Relaxed structures from a DFT study of the step Si-H* + Si(nPr)Cl3 → Si-Si(nPr)Cl2* + HCl on Si(100)-(2×1), with one H on each dimer atom

They can include metastable forms, forms that only their symmetry keeps from distorting, and reference structures, such as a clean host or a free molecule. Many lattices were held, and may come from another functional. Learned potentials proposed many of the starting structures, and made any amorphous part.

A slab (3 C, 2 Cl, 30 H and 57 Si atoms), relaxed in r2SCAN+rVV10 with the first 32 atoms held:
92
Lattice="10.8715 0 0 0 10.8715 0 0 0 24" pbc="T T F"
H 0.806 0.806 4.755
H 6.239 0.804 4.75
H 1.912 1.912 4.755
H 7.35 1.914 4.75
H 3.524 3.524 4.755
H 8.957 3.522 4.75
H 4.63 4.63 4.755
H 10.068 4.632 4.75
H 0.804 6.239 4.75
H 6.242 6.242 4.755
H 7.348 7.348 4.755
H 1.914 7.35 4.75
H 3.522 8.957 4.75
H 8.959 8.959 4.755
H 4.632 10.068 4.75
H 10.066 10.066 4.755
Si 0 0 5.678
Si 5.436 0 5.678
Si 2.718 2.718 5.678
Si 8.154 2.718 5.678
Si 0 5.436 5.678
Si 5.436 5.436 5.678
Si 2.718 8.154 5.678
Si 8.154 8.154 5.678
Si 4.077 1.359 7.037
Si 9.513 1.359 7.037
Si 1.359 4.077 7.037
Si 6.795 4.077 7.037
Si 4.077 6.795 7.037
Si 9.513 6.795 7.037
Si 1.359 9.513 7.037
Si 6.795 9.513 7.037
Si 8.129 0.023 8.394
Si 5.462 2.691 8.391
Si 10.849 2.741 8.389
Si 8.178 5.411 8.392
Si 2.693 5.459 8.391
Si 0.019 8.135 8.393
Si 5.414 8.179 8.389
Si 2.742 10.848 8.393
Si 1.357 1.359 9.663
Si 4.078 4.073 9.656
Si 6.796 6.798 9.659
Si 9.508 9.515 9.673
Si 6.796 1.357 9.837
Si 9.511 4.07 9.83
Si 1.356 6.797 9.827
Si 4.083 9.515 9.83
Si 10.865 0.009 10.984
Si 2.725 2.714 10.971
Si 5.435 5.437 10.962
Si 8.149 8.15 10.986
Si 8.154 2.714 11.24
Si 10.868 5.433 11.222
Si 2.72 8.158 11.219
Si 5.44 10.87 11.242
Si 1.438 4 12.449
Si 4.153 6.718 12.45
Si 9.592 1.287 12.498
Si 4 1.435 12.477
Si 6.718 4.164 12.458
Si 9.432 6.861 12.469
Si 6.867 9.426 12.49
Si 1.29 9.597 12.455
Si 2.205 0.51 13.692
Si 0.519 2.23 13.694
Si 4.925 3.243 13.669
Si 3.218 4.937 13.67
Si 7.64 5.941 13.696
Si 5.925 7.634 13.693
Si 10.39 8.642 13.665
Si 8.677 10.34 13.701
H 2.579 0.112 15.079
H 0.166 2.665 15.073
H 5.316 2.899 15.066
H 2.843 5.313 15.064
H 8.012 5.543 15.085
H 5.497 7.996 15.074
H 10.782 8.27 15.053
H 5.355 0.413 15.418
Si 8.365 10.567 16.009
H 7.176 1.798 16.385
C 5.597 0.298 16.483
C 7.032 0.769 16.741
Cl 8.055 8.644 16.717
H 5.515 10.099 16.699
Cl 10.179 0.323 16.781
H 3.565 0.723 17.136
H 4.63 2.135 17.133
C 4.586 1.06 17.332
H 7.233 0.79 17.821
H 4.791 0.911 18.396

A slab (3 C, 2 Cl, 30 H and 57 Si atoms), relaxed in rev-vdW-DF2 with the first 32 atoms held:
92
Lattice="10.8715 0 0 0 10.8715 0 0 0 24" pbc="T T F"
H 0.806 0.806 4.755
H 6.239 0.804 4.75
H 1.912 1.912 4.755
H 7.35 1.914 4.75
H 3.524 3.524 4.755
H 8.957 3.522 4.75
H 4.63 4.63 4.755
H 10.068 4.632 4.75
H 0.804 6.239 4.75
H 6.242 6.242 4.755
H 7.348 7.348 4.755
H 1.914 7.35 4.75
H 3.522 8.957 4.75
H 8.959 8.959 4.755
H 4.632 10.068 4.75
H 10.066 10.066 4.755
Si 0 0 5.678
Si 5.436 0 5.678
Si 2.718 2.718 5.678
Si 8.154 2.718 5.678
Si 0 5.436 5.678
Si 5.436 5.436 5.678
Si 2.718 8.154 5.678
Si 8.154 8.154 5.678
Si 4.077 1.359 7.037
Si 9.513 1.359 7.037
Si 1.359 4.077 7.037
Si 6.795 4.077 7.037
Si 4.077 6.795 7.037
Si 9.513 6.795 7.037
Si 1.359 9.513 7.037
Si 6.795 9.513 7.037
Si 8.13 0.022 8.406
Si 5.462 2.691 8.403
Si 10.85 2.74 8.401
Si 8.177 5.411 8.403
Si 2.694 5.458 8.403
Si 0.018 8.136 8.406
Si 5.414 8.179 8.4
Si 2.741 10.849 8.405
Si 1.358 1.36 9.688
Si 4.078 4.072 9.681
Si 6.796 6.798 9.682
Si 9.506 9.514 9.699
Si 9.512 4.069 9.849
Si 1.356 6.798 9.847
Si 4.085 9.517 9.85
Si 6.796 1.356 9.858
Si 10.863 0.011 11.019
Si 2.725 2.713 11.009
Si 5.435 5.438 10.996
Si 8.148 8.149 11.023
Si 10.867 5.433 11.25
Si 2.721 8.159 11.246
Si 5.44 -0.001 11.275
Si 8.154 2.713 11.267
Si 9.589 1.291 12.543
Si 4.001 1.433 12.525
Si 1.435 4.002 12.49
Si 6.72 4.163 12.497
Si 4.15 6.722 12.49
Si 9.433 6.856 12.513
Si 6.864 9.426 12.535
Si 1.292 9.595 12.494
Si 2.204 0.506 13.746
Si 0.515 2.235 13.749
Si 4.927 3.246 13.721
Si 3.212 4.944 13.722
Si 5.921 7.635 13.75
Si 10.398 8.635 13.717
Si 7.642 5.936 13.752
Si 8.678 10.338 13.753
H 2.575 0.095 15.143
H 0.154 2.679 15.138
H 5.33 2.907 15.129
H 2.83 5.328 15.127
H 8.022 5.527 15.15
H 5.481 8.003 15.139
H 10.8 8.257 15.115
H 5.337 0.386 15.451
Si 8.353 10.569 16.07
H 7.143 1.804 16.436
C 5.568 0.283 16.53
C 7 0.768 16.8
Cl 8.056 8.628 16.787
H 5.489 10.077 16.757
Cl 10.178 0.336 16.854
H 4.575 2.131 17.148
H 3.515 0.699 17.156
C 4.539 1.05 17.361
H 7.196 0.792 17.89
H 4.734 0.915 18.438

A slab (3 C, 2 Cl, 30 H and 57 Si atoms), relaxed in PBEsol with the first 32 atoms held:
92
Lattice="10.8715 0 0 0 10.8715 0 0 0 24" pbc="T T F"
H 0.806 0.806 4.755
H 6.239 0.804 4.75
H 1.912 1.912 4.755
H 7.35 1.914 4.75
H 3.524 3.524 4.755
H 8.957 3.522 4.75
H 4.63 4.63 4.755
H 10.068 4.632 4.75
H 0.804 6.239 4.75
H 6.242 6.242 4.755
H 7.348 7.348 4.755
H 1.914 7.35 4.75
H 3.522 8.957 4.75
H 8.959 8.959 4.755
H 4.632 10.068 4.75
H 10.066 10.066 4.755
Si 0 0 5.678
Si 5.436 0 5.678
Si 2.718 2.718 5.678
Si 8.154 2.718 5.678
Si 0 5.436 5.678
Si 5.436 5.436 5.678
Si 2.718 8.154 5.678
Si 8.154 8.154 5.678
Si 4.077 1.359 7.037
Si 9.513 1.359 7.037
Si 1.359 4.077 7.037
Si 6.795 4.077 7.037
Si 4.077 6.795 7.037
Si 9.513 6.795 7.037
Si 1.359 9.513 7.037
Si 6.795 9.513 7.037
Si 8.129 0.024 8.393
Si 5.464 2.69 8.39
Si 10.848 2.742 8.39
Si 8.18 5.409 8.392
Si 2.692 5.461 8.39
Si 0.021 8.133 8.393
Si 5.412 8.179 8.389
Si 2.743 10.847 8.393
Si 1.357 1.359 9.663
Si 4.078 4.073 9.654
Si 6.797 6.798 9.657
Si 9.508 9.515 9.671
Si 6.797 1.357 9.837
Si 9.512 4.07 9.831
Si 1.356 6.797 9.828
Si 4.083 9.514 9.831
Si 10.865 0.008 10.986
Si 2.724 2.714 10.971
Si 5.435 5.436 10.963
Si 8.15 8.151 10.986
Si 8.155 2.714 11.238
Si 10.869 5.434 11.221
Si 2.719 8.157 11.219
Si 5.44 10.87 11.239
Si 1.437 4.001 12.448
Si 4.153 6.719 12.449
Si 9.59 1.288 12.495
Si 4.001 1.434 12.471
Si 6.719 4.162 12.456
Si 9.434 6.861 12.467
Si 6.867 9.427 12.485
Si 1.29 9.595 12.456
Si 2.203 0.513 13.683
Si 0.521 2.225 13.687
Si 4.923 3.243 13.663
Si 3.222 4.933 13.664
Si 7.639 5.945 13.688
Si 5.931 7.632 13.687
Si 10.383 8.648 13.663
Si 8.677 10.34 13.697
H 2.577 0.126 15.089
H 0.167 2.646 15.086
H 5.308 2.89 15.077
H 2.848 5.308 15.074
H 8.011 5.551 15.093
H 5.514 7.996 15.086
H 10.769 8.279 15.07
H 5.33 0.388 15.413
Si 8.349 10.568 16.009
H 7.144 1.798 16.387
C 5.574 0.279 16.49
C 7.001 0.759 16.745
Cl 8.052 8.635 16.712
H 5.499 10.069 16.709
Cl 10.157 0.341 16.796
H 3.53 0.699 17.129
H 4.598 2.126 17.112
C 4.559 1.043 17.327
H 7.214 0.778 17.834
H 4.759 0.91 18.405
